Relaxed structures from a DFT study of an ordered monolayer of the thiol C12H23F3S (R-SH → RS* + H*, R = 12,12,12-trifluorododecyl, H* on a surface anion) on bare α-Al2O3(0001)

They can include metastable forms, forms that only their symmetry keeps from distorting, and reference structures, such as a clean host or a free molecule. Many lattices were held, and may come from another functional. Learned potentials proposed many of the starting structures, and made any amorphous part.

A free molecule (12 C, 3 F, 23 H and 1 S atoms), relaxed in rev-vdW-DF2:
39
pbc="F F F"
S 0.543 -0.218 -8.333
C -0.418 -0.033 -6.792
C 0.413 -0.123 -5.516
C -0.442 -0.016 -4.251
C 0.382 -0.095 -2.965
C -0.461 0.012 -1.695
C 0.366 -0.069 -0.412
C -0.473 0.036 0.862
C 0.358 -0.046 2.142
C -0.479 0.057 3.416
C 0.364 -0.028 4.689
C -0.491 0.081 5.953
C 0.313 -0.005 7.224
F -0.48 0.099 8.335
F 1.25 0.99 7.313
F 0.988 -1.192 7.332
H 1.323 0.873 -8.159
H -1.154 -0.853 -6.833
H -0.986 0.91 -6.829
H 0.971 -1.075 -5.515
H 1.171 0.681 -5.518
H -1.005 0.936 -4.267
H -1.2 -0.822 -4.25
H 1.141 0.709 -2.969
H 0.946 -1.046 -2.951
H -1.023 0.965 -1.708
H -1.221 -0.792 -1.691
H 0.929 -1.021 -0.4
H 1.126 0.735 -0.416
H -1.233 -0.769 0.867
H -1.036 0.988 0.851
H 1.117 0.759 2.137
H 0.921 -0.998 2.152
H -1.238 -0.747 3.424
H -1.041 1.011 3.409
H 0.918 -0.981 4.702
H 1.119 0.777 4.686
H -1.24 -0.727 5.994
H -1.035 1.039 5.98

A free molecule (12 C, 3 F, 23 H and 1 S atoms), relaxed in rev-vdW-DF2:
39
pbc="F F F"
S 0.816 -0.023 -8.214
C -0.307 -0.016 -6.767
C 0.527 -0.017 -5.49
C -0.341 -0.012 -4.231
C 0.476 -0.012 -2.938
C -0.387 -0.011 -1.677
C 0.426 -0.008 -0.383
C -0.439 -0.006 0.878
C 0.374 -0.002 2.172
C -0.491 0.006 3.432
C 0.334 0.014 4.719
C -0.55 0.024 5.968
C 0.234 0.037 7.254
F -0.588 0.046 8.349
F 1.042 1.138 7.359
F 1.046 -1.059 7.38
H -0.141 -0.018 -9.167
H -0.952 -0.906 -6.804
H -0.945 0.881 -6.807
H 1.192 0.866 -5.485
H 1.184 -0.905 -5.483
H -1.008 -0.895 -4.241
H -1.003 0.874 -4.245
H 1.142 0.871 -2.927
H 1.141 -0.896 -2.926
H -1.053 0.873 -1.691
H -1.053 -0.895 -1.689
H 1.091 -0.892 -0.367
H 1.092 0.876 -0.371
H -1.104 0.878 0.861
H -1.105 -0.89 0.865
H 1.037 -0.888 2.191
H 1.042 0.88 2.183
H -1.154 0.891 3.413
H -1.156 -0.878 3.425
H 0.993 0.899 4.731
H 0.992 -0.871 4.744
H -1.204 0.911 5.981
H -1.2 -0.866 5.998

A slab (32 Al, 36 C, 9 F, 69 H, 48 O and 3 S atoms), relaxed in rev-vdW-DF2 with the first 20 atoms held:
197
Lattice="-8.9827 3.1117 0 -2.6948 -7.7793 0 0 0 42" pbc="T T F"
Al -3.592 -3.111 1
Al -8.084 -1.556 1
Al 0.001 0 1
Al -4.49 1.556 1
O -4.269 -7.189 1.137
O -8.76 -5.633 1.137
O -5.887 -5.154 1.137
O -3.316 -4.77 1.137
O -10.379 -3.598 1.137
O -7.807 -3.214 1.137
O -5.167 -2.522 1.137
O -2.294 -2.043 1.137
O -9.658 -0.966 1.137
O -6.785 -0.487 1.137
O -4.214 -0.102 1.137
O -8.705 1.453 1.137
Al -1.796 -5.186 2.002
Al -6.287 -3.63 2.002
Al -2.694 -0.518 2.002
Al -7.185 1.038 2.002
Al -4.484 -5.703 2.297
Al -8.984 -4.145 2.299
Al -5.4 -1.038 2.298
Al -9.872 0.51 2.302
O -2.93 -6.183 3.317
O -7.404 -4.584 3.282
O -4.9 -4.118 3.29
O -2.085 -3.711 3.312
O -9.392 -2.551 3.298
O -6.564 -2.174 3.304
O -3.804 -1.495 3.303
O -1.293 -0.989 3.313
O -8.285 0.058 3.293
O -5.751 0.536 3.33
O -2.999 0.927 3.305
O -7.452 2.473 3.291
Al -7.197 -6.154 4.176
Al -3.627 -3.134 4.18
Al -8.084 -1.566 4.208
Al -8.931 3.08 4.219
Al -2.706 -0.515 4.497
Al -6.288 -3.628 4.678
Al -10.753 -2.088 4.664
Al -7.179 1.012 4.663
O -3.321 -4.547 5.443
O -6.062 -5.311 5.489
O -10.591 -3.742 5.496
O -7.822 -3.021 5.486
O -4.958 -2.611 5.509
O -9.443 -1.054 5.5
O -6.983 -0.609 5.549
O -8.708 1.638 5.501
O -5.847 2.002 5.475
O -2.494 -2.027 5.618
O -1.527 0.434 5.628
O -4.072 -0.003 5.72
Al -4.44 -5.648 6.5
Al -9.843 0.487 6.529
Al -8.982 -4.162 6.571
Al -5.486 -1.071 6.565
Al -3.586 -3.214 6.794
Al -8.067 -1.653 6.829
Al -4.562 1.581 6.813
Al -11.602 -4.687 6.901
Al -2.616 -0.545 7.022
O -7.558 -4.683 7.648
O -4.771 -4.23 7.613
O -2.037 -3.607 7.558
O -9.265 -2.677 7.636
O -3.073 -6.228 7.654
O -10.099 -5.184 7.659
O -6.538 -2.069 7.705
O -3.924 -1.605 7.745
O -1.114 -1.142 7.661
O -5.62 0.412 7.674
O -5.667 -6.694 7.75
O -8.413 -0.062 7.858
Al -10.779 -2.081 8.32
Al -6.301 -3.698 8.369
Al -7.018 1.102 8.48
H -5.527 -6.384 8.684
H -4.14 -1.627 8.7
H -8.908 -0.35 8.69
H -3.322 -3.261 9.951
H -1.846 -2.244 10.006
H -8.843 2.584 10.271
S -5.68 -4.373 10.401
S -10.314 -1.471 10.413
C -2.388 -3.066 10.501
S -6.938 1.072 10.668
H -7.668 -2.055 11.242
C -8.421 2.071 11.152
H -7.887 -4.517 11.414
H -4.267 -1.268 11.361
H -9.172 1.357 11.522
C -6.935 -4.046 11.703
H -2.67 -0.562 11.669
H -10.064 -3.95 11.826
C -2.747 -2.713 11.932
H -3.549 -6.581 11.995
C -7.089 -2.564 12.034
H -6.096 -2.084 12.041
C -3.384 -1.328 12.03
C -10.762 -4.699 12.239
H -3.443 -3.477 12.324
H -6.557 -4.595 12.582
H -1.848 -2.746 12.577
C -3.004 -7.094 12.813
H -8.775 -0.493 12.972
H -5.129 0.641 12.969
H -7.531 2.557 13.054
H -1.004 -0.059 13.246
H -1.974 -5.301 13.428
C -7.754 -2.345 13.397
H -3.479 1.124 13.369
H -8.696 -2.921 13.455
C -3.807 -1.003 13.461
H -7.121 -0.279 13.542
C -8.038 -0.875 13.704
C -4.289 0.429 13.658
H -4.456 -4.92 13.764
H -4.599 -1.711 13.777
C -2.626 -6.07 13.884
H -2.95 -1.191 14.139
H -7.098 -2.763 14.186
C -3.825 -5.389 14.545
H -8.681 -5.381 14.671
H -11.001 -3.456 14.666
H -0.754 -1.991 14.743
H -4.461 -6.152 15.036
H -7.024 -4.953 15.1
H -2.783 -3.571 15.075
C -8.549 -0.648 15.127
C -4.713 0.701 15.099
H -8.06 1.463 15.186
H -9.428 -1.294 15.312
C -7.85 -5.641 15.355
H -5.534 0.009 15.371
C -8.92 0.806 15.423
H -5.246 -3.173 15.451
C -3.423 -4.328 15.569
H -7.776 -0.98 15.847
H -3.873 0.455 15.781
C -4.609 -3.631 16.233
H -2.792 -4.798 16.35
H -9.553 -3.692 16.42
H -1.643 -0.367 16.488
H -5.241 -4.383 16.743
H -3.561 -1.805 16.741
C -8.278 -5.404 16.802
H -7.886 -3.281 16.831
H -11.649 -4.61 16.869
C -9.352 1.041 16.871
C -8.713 -3.969 17.087
H -1.202 -2.752 17.124
H -5.969 -1.317 17.136
H -6.407 1.68 17.06
C -4.197 -2.559 17.243
C -0.794 -0.63 17.151
H -7.44 -5.664 17.479
H -8.52 0.769 17.551
C -5.392 -1.872 17.901
H -3.573 -3.023 18.029
H -5.174 -6.469 18.175
H -6.068 -2.647 18.302
H -10.384 -1.994 18.372
H -3.502 -6.028 18.543
C -9.108 -3.771 18.549
H -8.655 -1.641 18.545
C -1.191 -0.376 18.606
H -4.44 -0.063 18.639
C -4.321 -6.708 18.838
H -9.962 -4.424 18.801
C -9.458 -2.32 18.877
H -2.006 -1.065 18.894
C -5.008 -0.923 19.038
H -6.922 0.127 19.106
H -8.276 -4.092 19.194
H -0.342 -0.618 19.274
F -5.996 -4.502 19.704
H -4.35 -1.454 19.748
C -6.252 -0.435 19.78
H -6.812 -1.294 20.177
C -4.712 -6.433 20.291
F -3.924 -4.166 20.331
C -9.648 -2.09 20.355
C -5.012 -4.98 20.545
F -9.932 -0.782 20.633
H -2.914 0.778 20.578
F -5.327 1.619 20.576
F -10.668 -2.845 20.871
H -3.903 -6.72 20.979
C -5.97 0.464 20.953
F -8.534 -2.418 21.083
F -7.117 0.847 21.587
F -5.435 -4.744 21.816
F -5.17 -0.135 21.889

A slab (32 Al, 36 C, 9 F, 69 H, 48 O and 3 S atoms), relaxed in rev-vdW-DF2 with the first 20 atoms held:
197
Lattice="8.9827 -3.1117 0 -1.7965 9.3351 0 0 0 42" pbc="T T F"
Al 4.492 -1.556 1
Al 0.001 0 1
Al 3.594 3.112 1
Al -0.897 4.668 1
O 7.409 -2.522 1.137
O 2.917 -0.966 1.137
O 5.79 -0.487 1.137
O 8.362 -0.103 1.137
O 1.299 1.069 1.137
O 3.871 1.453 1.137
O 6.511 2.146 1.137
O 2.019 3.702 1.137
O 4.892 4.181 1.137
O 7.464 4.565 1.137
O 0.401 5.737 1.137
O 2.972 6.121 1.137
Al 5.39 1.038 2.002
Al 0.899 2.593 2.002
Al 4.492 5.705 2.002
Al 0.001 7.261 2.002
Al 7.178 -1.033 2.302
Al 2.702 0.512 2.297
Al 6.291 3.628 2.297
Al 1.8 5.196 2.302
O 4.275 0.072 3.294
O 6.827 0.556 3.318
O -0.201 1.602 3.304
O 2.303 2.119 3.302
O 5.122 2.479 3.291
O 0.609 4.042 3.306
O 3.349 4.718 3.327
O 5.869 5.214 3.284
O -1.108 6.313 3.296
O 1.397 6.797 3.291
O 4.207 7.149 3.302
O -0.288 8.753 3.334
Al 4.488 -1.546 4.198
Al 3.637 3.094 4.195
Al -0.887 4.721 4.222
Al 7.125 6.178 4.184
Al 0.907 2.58 4.486
Al 5.409 1.06 4.664
Al 4.471 5.717 4.677
Al 0.006 7.278 4.664
O 7.627 -2.6 5.496
O 5.609 -0.59 5.457
O 3.851 1.684 5.501
O 6.746 2.047 5.498
O 4.722 4.063 5.469
O 0.248 5.645 5.501
O 2.936 6.358 5.515
O -1.514 7.941 5.496
O 1.31 8.255 5.54
O -0.499 3.135 5.597
O 2.11 3.522 5.613
O 1.138 1.138 5.722
Al 7.105 -1.013 6.465
Al 2.767 0.456 6.548
Al 1.81 5.226 6.534
Al 6.314 3.64 6.599
Al 4.536 -1.501 6.833
Al 3.727 3.164 6.805
Al 7.192 6.151 6.84
Al -0.901 4.759 6.892
Al 0.906 2.688 6.991
O 6.065 -1.999 7.618
O 4.158 0.047 7.643
O 6.971 0.449 7.62
O 3.243 4.697 7.571
O 8.649 -1.535 7.734
O 1.553 -0.404 7.703
O 2.464 2.076 7.732
O 5.168 2.635 7.663
O 7.756 3.194 7.662
O 0.656 4.274 7.654
O 6.013 5.15 7.689
O 1.569 6.751 7.88
Al 4.468 5.717 8.324
Al 5.469 1.02 8.359
Al -0.134 7.374 8.521
H 8.256 -1.394 8.619
H 2.583 1.887 8.683
H 2.052 6.444 8.716
H 3.919 3.526 10.051
H 7.703 0.365 10.187
H 2.236 4.076 10.376
S 3.769 5.942 10.411
S 5.329 0.829 10.545
C 3.29 4.17 10.69
S -0.29 7.007 10.686
H 2.264 -0.017 10.976
C 7.096 0.681 11.056
H 7.458 1.678 11.35
C 0.28 8.472 11.659
H 4.148 -1.396 11.791
H 5.596 3.457 11.819
H 6.861 -1.301 11.889
H 0.346 2.339 11.881
C 3.473 3.733 12.136
C 7.232 -0.309 12.204
H 3.118 2.686 12.195
H -0.576 8.743 12.301
C 3.33 -1.14 12.482
C 4.921 3.78 12.633
C -0.312 2.685 12.705
H 2.813 4.323 12.799
H 5.207 4.822 12.876
H 3.627 -0.182 12.955
H 6.58 0.015 13.037
H 0.067 3.686 12.994
H 1.139 6.156 13.121
H 3.556 6.681 13.477
H 8.463 -2.396 13.577
H 4.827 1.844 13.562
H 7.248 2.554 13.567
C 1.447 7.122 13.568
H 1.93 1.345 13.674
C 5.124 2.874 13.846
C -0.189 1.727 13.89
C 2.814 6.97 14.247
H 0.672 7.383 14.316
C 6.554 2.839 14.382
C 1.221 1.65 14.467
H 4.938 -1.37 14.613
H 8.088 -1.071 14.684
H 4.433 3.174 14.659
H 6.861 3.857 14.698
H 1.543 2.663 14.781
H 2.564 4.974 15.065
H 6.383 0.859 15.232
H 5.005 5.581 15.203
H 1.024 -0.323 15.331
H -0.159 4.592 15.315
H 3.463 0.325 15.41
C 2.886 5.978 15.407
C 1.344 0.69 15.647
C 6.707 1.869 15.554
C 4.297 5.885 15.998
C -0.859 4.895 16.118
C 2.761 0.62 16.213
H 2.171 6.271 16.2
H 4.623 6.897 16.316
H 0.639 0.992 16.447
H 6.008 2.161 16.362
H -0.528 5.904 16.44
H 3.078 1.636 16.525
H 4.105 3.909 16.861
H 7.898 -0.191 16.977
H 1.365 3.494 17.046
H 6.549 4.565 16.978
H 0.814 7.976 17.073
H 5.025 -0.681 17.155
C 4.419 4.923 17.18
C -0.738 3.925 17.294
C 2.903 -0.34 17.393
C 5.83 4.852 17.769
C 0.68 3.822 17.851
C 4.323 -0.374 17.956
H 3.708 5.223 17.974
H 7.554 1.132 18.1
H 6.142 5.862 18.103
H 2.194 -0.058 18.193
H 4.628 0.652 18.246
H 1.026 4.828 18.155
H 5.703 2.857 18.603
H 6.582 -1.793 18.848
H 0.475 1.856 18.751
H 2.92 2.426 18.785
C 5.944 3.883 18.947
H -0.888 6.705 18.869
H 2.341 7.017 18.899
C 0.802 2.871 19.043
C 4.48 -1.301 19.162
C 5.935 -1.36 19.629
C 2.24 2.82 19.56
C 7.324 3.893 19.604
H 5.184 4.138 19.706
H 6.317 -0.347 19.845
H 2.591 3.829 19.83
H 0.132 3.199 19.857
H -1.412 8.031 19.924
H 3.836 -0.957 19.988
H 7.144 1.921 20.532
F 1.958 0.68 20.602
F 0.743 5.653 20.642
C 2.42 1.962 20.785
C 7.377 2.962 20.817
F 3.841 5.89 20.769
C 4.346 7.165 20.882
F 3.749 1.847 21.124
F 7.476 -2.309 21.177
C -0.262 6.052 21.499
H 6.634 3.264 21.574
F 1.772 2.459 21.874
F 5.547 -1.609 21.971
F 0.106 7.278 21.974
F -0.238 5.185 22.553

A slab (32 Al, 36 C, 9 F, 69 H, 48 O and 3 S atoms), relaxed in rev-vdW-DF2 with the first 20 atoms held:
197
Lattice="5.3897 15.5586 0 -4.4914 1.5559 0 0 0 42" pbc="T T F"
Al -4.49 1.556 1
Al -0.897 4.668 1
Al -1.796 9.335 1
Al 1.797 12.447 1
O -1.574 0.59 1.137
O -3.192 2.625 1.137
O -0.621 3.009 1.137
O -2.472 5.258 1.137
O 0.401 5.737 1.137
O -1.519 7.677 1.137
O 1.121 8.369 1.137
O -0.497 10.404 1.137
O 2.074 10.789 1.137
O 0.223 13.037 1.137
O 3.096 13.516 1.137
O 1.176 15.456 1.137
Al -3.592 4.149 2.002
Al 0.001 7.261 2.002
Al -0.897 11.929 2.002
Al 2.696 15.04 2.002
Al -1.798 2.071 2.302
Al -2.695 6.736 2.297
Al 0.899 9.85 2.29
Al 0.006 14.534 2.306
O -0.216 1.629 3.293
O -2.188 3.667 3.307
O 0.618 4.047 3.292
O -1.106 6.297 3.3
O 1.397 6.785 3.295
O -0.274 8.737 3.319
O 2.494 9.39 3.29
O 0.533 11.438 3.331
O 3.305 11.809 3.303
O 1.559 14.055 3.313
O 4.078 14.56 3.301
O 2.402 16.494 3.303
Al -0.017 0.005 4.198
Al -0.891 4.665 4.184
Al 2.679 7.766 4.191
Al 1.823 12.474 4.243
Al -0.885 11.925 4.512
Al 0.9 2.598 4.631
Al 0.017 7.241 4.65
Al 2.685 15.055 4.679
O -1.379 0.532 5.505
O -3.418 2.542 5.512
O -0.59 3.221 5.535
O -2.279 5.166 5.484
O 0.241 5.591 5.502
O -1.516 7.896 5.464
O 1.329 8.263 5.508
O 2.89 13.391 5.499
O 1.145 15.683 5.497
O -0.706 10.388 5.599
O 2.189 10.892 5.609
O 0.344 12.852 5.583
Al -1.857 2.102 6.421
Al -2.636 6.733 6.446
Al 0.854 9.82 6.513
Al 4.492 13.061 6.627
Al -0.898 4.67 6.78
Al -1.829 9.206 6.824
Al 0.916 17.091 6.82
Al 1.834 12.514 6.928
Al -0.83 11.972 7.115
O -2.909 1.148 7.642
O -2.005 3.541 7.584
O -0.266 8.85 7.593
O 0.686 11.303 7.637
O -1.263 6.189 7.663
O 1.483 6.597 7.651
O 2.348 9.28 7.735
O 3.357 12.019 7.686
O 1.429 14.058 7.65
O 4.207 14.543 7.674
O 0.663 4.161 7.809
O -0.304 1.555 7.887
Al -0.034 7.28 8.347
Al 2.656 15.084 8.372
Al -3.35 4.042 8.533
H 0.872 4.804 8.528
H -0.991 1.415 8.583
H 2.05 9.271 8.678
H 3.027 12.883 10.138
S 0.161 7.816 10.481
S 2.578 15.268 10.56
H 0.039 0.711 10.694
S -2.937 4.205 10.67
H 0.005 5.385 10.716
H 0.627 12.844 10.741
C 2.685 13.474 11.004
H 1.603 5.999 11.229
C 0.517 6.187 11.277
C 0.293 1.509 11.41
H -0.62 2.095 11.603
H 1.952 10.84 11.609
C 1.366 12.94 11.559
H 3.475 13.397 11.769
H -0.422 10.695 12.212
C 1.552 11.611 12.296
H 0.952 13.682 12.268
H -2.748 1.855 12.437
H 4.797 14.842 12.424
H -0.473 4.075 12.648
C -3.663 2.421 12.683
C 0.01 6.167 12.717
H -1.038 6.522 12.734
C 0.281 11.087 12.972
H 2.328 11.757 13.073
H 1.125 4.408 13.328
C 0.076 4.763 13.318
H 0.596 6.882 13.325
C 5.17 15.466 13.255
H -3.386 3.195 13.421
H 1.154 9.186 13.524
H -0.238 11.927 13.473
H -1.091 0.482 13.621
H -1.258 8.863 13.982
C 0.587 10.004 14.007
H 4.116 13.088 14.025
H 2.023 15.49 13.966
C 1.187 16.101 14.361
H -1.025 2.577 14.457
C -0.518 4.652 14.722
H -1.555 5.043 14.716
C -0.641 9.423 14.713
H 1.267 10.434 14.772
C 4.574 13.623 14.881
H -1.279 10.247 15.087
C -0.522 3.206 15.216
H 1.6 16.695 15.2
H 0.523 2.84 15.268
H 3.765 14.237 15.321
H 0.05 5.291 15.425
H 0.432 7.723 15.512
H 1.337 13.513 15.46
H 3.455 11.155 15.635
H -2.005 7.229 15.854
C -0.258 8.508 15.878
C 0.557 14.157 15.911
H -1.592 0.895 16.138
H -2.244 3.323 16.529
C 3.921 11.727 16.462
C -1.194 2.971 16.567
C -1.439 7.84 16.584
H 0.323 9.095 16.619
H 1.045 14.689 16.753
H 2.348 7.059 16.944
H 3.123 12.379 16.867
H -0.1 1.175 17.044
C -1.158 1.494 16.962
H 0.653 11.63 17.136
H -0.691 3.574 17.346
H -0.292 6.195 17.389
H 2.774 9.321 17.449
C -0.103 12.323 17.554
H -2.733 5.664 17.737
C -1.001 6.96 17.757
H 3.169 14.635 17.763
H -2.949 1.438 18.179
C 3.263 9.964 18.207
C -1.884 1.152 18.262
H 0.416 12.907 18.34
C -2.161 6.262 18.47
H -0.439 7.572 18.487
H 2.481 10.658 18.57
H 4.68 14.935 18.63
C 3.611 15.223 18.591
H 1.632 5.459 18.879
H -0.01 9.921 19.009
H -1.47 1.746 19.096
H -0.995 4.573 19.208
H 2.511 12.786 19.288
H 2.076 7.715 19.437
C -0.734 10.669 19.377
F -3.583 3.923 19.457
C -1.668 5.352 19.598
C 2.94 14.827 19.907
H 1.884 15.152 19.9
C 2.611 8.411 20.105
H -0.197 11.313 20.095
H 4.062 12.973 20.134
C 3.015 13.314 20.116
C -2.78 4.643 20.321
H -1.107 5.923 20.354
H 1.879 9.144 20.478
H 3.424 15.349 20.75
F 0.879 3.954 20.978
F -0.494 8.208 20.951
F -2.318 3.754 21.245
C -1.42 9.173 21.301
C 2.381 12.825 21.391
F 2.431 11.456 21.483
F 1.05 13.165 21.472
F 2.047 6.956 21.912
F -0.819 9.955 22.243
F 2.981 13.325 22.507

A slab (32 Al, 36 C, 9 F, 69 H, 48 O and 3 S atoms), relaxed in rev-vdW-DF2 with the first 20 atoms held:
197
Lattice="8.9827 -3.1117 0 -1.7965 9.3351 0 0 0 42" pbc="T T F"
Al 4.492 -1.556 1
Al 0.001 0 1
Al 3.594 3.112 1
Al -0.897 4.668 1
O 7.409 -2.522 1.137
O 2.917 -0.966 1.137
O 5.79 -0.487 1.137
O 8.362 -0.103 1.137
O 1.299 1.069 1.137
O 3.871 1.453 1.137
O 6.511 2.146 1.137
O 2.019 3.702 1.137
O 4.892 4.181 1.137
O 7.464 4.565 1.137
O 0.401 5.737 1.137
O 2.972 6.121 1.137
Al 5.39 1.038 2.002
Al 0.899 2.593 2.002
Al 4.492 5.705 2.002
Al 0.001 7.261 2.002
Al 7.187 -1.037 2.297
Al 2.695 0.518 2.297
Al 6.289 3.631 2.302
Al 1.798 5.187 2.296
O 4.274 0.064 3.308
O 6.789 0.548 3.306
O -0.216 1.617 3.297
O 2.301 2.111 3.292
O 5.106 2.483 3.292
O 0.614 4.048 3.288
O 3.369 4.74 3.309
O 5.887 5.228 3.298
O -1.109 6.295 3.296
O 1.402 6.785 3.307
O 4.206 7.157 3.309
O -0.277 8.718 3.314
Al 4.492 -1.554 4.167
Al 3.604 3.107 4.187
Al -0.897 4.678 4.184
Al 7.175 6.218 4.202
Al 5.401 1.047 4.647
Al 0.901 2.589 4.586
Al 4.495 5.694 4.65
Al -0.013 7.268 4.65
O 7.568 -2.608 5.519
O 5.594 -0.604 5.544
O 1.096 0.981 5.511
O 3.864 1.638 5.508
O 6.714 2.053 5.477
O -0.589 3.229 5.486
O 2.196 3.565 5.486
O 4.711 4.052 5.479
O 7.451 4.798 5.502
O 0.252 5.643 5.506
O 2.962 6.35 5.549
O 3.104 -1.074 5.555
Al 7.235 -0.997 6.431
Al 2.642 0.54 6.441
Al 1.811 5.125 6.43
Al 6.287 3.637 6.519
Al 2.684 7.777 6.742
Al 3.627 3.106 6.794
Al -0.899 4.707 6.786
Al 7.174 6.198 6.832
O 6.946 0.435 7.597
O 7.688 3.097 7.643
O 3.2 4.682 7.587
O 8.566 -1.576 7.682
O 1.565 -0.441 7.683
O 2.482 1.989 7.678
O 5.122 2.69 7.669
O 0.64 4.28 7.666
O 6.036 5.121 7.676
O 5.987 -2.016 7.798
O 4.163 0.017 7.751
Al 0.901 2.606 7.859
O 1.527 6.766 7.852
Al 5.572 1.175 8.366
Al 4.507 5.528 8.384
Al -0.224 7.309 8.448
H 3.578 -0.132 8.527
H 6.069 -1.428 8.593
H 1.959 6.354 8.648
H 3.766 3.368 10.032
H 7.782 -0.065 10.099
S 5.459 0.576 10.485
H 2.204 4.097 10.523
S 3.965 5.762 10.513
S -0.26 6.865 10.62
C 3.285 4.05 10.751
H 2.209 -0.144 10.99
C 7.238 0.381 10.951
H 7.656 1.383 11.137
C 0.272 8.311 11.642
H 2.35 7.78 11.73
H 5.618 3.175 11.77
H 0.442 2.067 11.871
H 6.932 -1.503 11.962
C 7.345 -0.503 12.185
H 3.131 2.502 12.194
C 3.519 3.538 12.165
H -0.581 8.531 12.308
C 1.546 8.041 12.437
C 4.985 3.527 12.605
C -0.199 2.471 12.681
H 5.319 4.557 12.827
H 3.65 -0.337 12.904
H 0.211 3.471 12.928
H 2.909 4.118 12.882
H 6.719 -0.078 12.991
H 1.168 6.001 13.082
H 3.587 6.513 13.412
H 7.315 2.287 13.512
C 1.481 6.967 13.524
H 8.527 -2.57 13.622
H 4.885 1.598 13.554
H 2.01 1.135 13.68
C 5.197 2.627 13.819
C -0.099 1.554 13.9
C 2.857 6.814 14.187
C 6.635 2.59 14.332
H 0.716 7.228 14.282
H 4.992 -1.526 14.542
C 1.311 1.462 14.473
H 4.524 2.943 14.641
H 6.954 3.611 14.625
H 8.189 -1.199 14.684
H 1.652 2.473 14.773
H 2.581 4.83 15.028
H 5.037 5.382 15.113
H 6.465 0.626 15.221
H -0.072 4.354 15.274
H 3.541 0.127 15.407
C 2.933 5.829 15.355
H -0.702 8.836 15.36
C 6.796 1.641 15.52
C 1.429 0.513 15.663
C 4.352 5.708 15.919
C -0.767 4.674 16.076
C 2.85 0.435 16.216
H 2.24 6.144 16.159
H 4.708 6.715 16.22
H 6.104 1.951 16.328
H -0.432 5.686 16.379
H 0.734 0.832 16.465
H 3.18 1.451 16.514
H 4.139 3.744 16.802
H 6.596 4.358 16.881
H 7.983 -0.396 16.969
H 1.455 3.282 17.019
H 5.114 -0.877 17.133
C 4.475 4.756 17.108
H 0.895 7.8 17.095
C -0.646 3.723 17.268
C 3 -0.515 17.402
C 5.893 4.666 17.679
C 0.773 3.622 17.822
C 4.428 -0.56 17.943
H 3.78 5.074 17.908
H 6.226 5.674 17.996
H 7.651 0.947 18.07
H 1.122 4.63 18.113
H 2.306 -0.221 18.21
H 4.747 0.465 18.222
H 5.756 2.681 18.535
H 0.568 1.665 18.744
H 6.678 -2.012 18.783
H 3.013 2.236 18.771
H -0.829 6.513 18.783
C 6.006 3.709 18.866
H 2.428 6.843 18.901
C 0.895 2.684 19.024
C 4.594 -1.482 19.15
C 2.333 2.64 19.541
C 7.389 3.714 19.517
C 6.058 -1.569 19.582
H 5.252 3.977 19.626
H 6.466 -0.565 19.793
H 0.225 3.02 19.834
H 2.684 3.653 19.796
H -1.337 7.855 19.826
H 3.976 -1.121 19.989
H 7.191 1.755 20.465
F 0.803 5.484 20.544
F 2.054 0.515 20.61
C 7.438 2.795 20.739
F 3.94 5.684 20.719
C 2.514 1.8 20.777
C 4.483 6.945 20.825
F 7.617 -2.567 21.08
F 3.843 1.692 21.117
C -0.197 5.874 21.414
H 6.704 3.113 21.498
F 5.731 -1.821 21.933
F 1.864 2.311 21.858
F 0.175 7.092 21.902
F -0.168 4.992 22.454
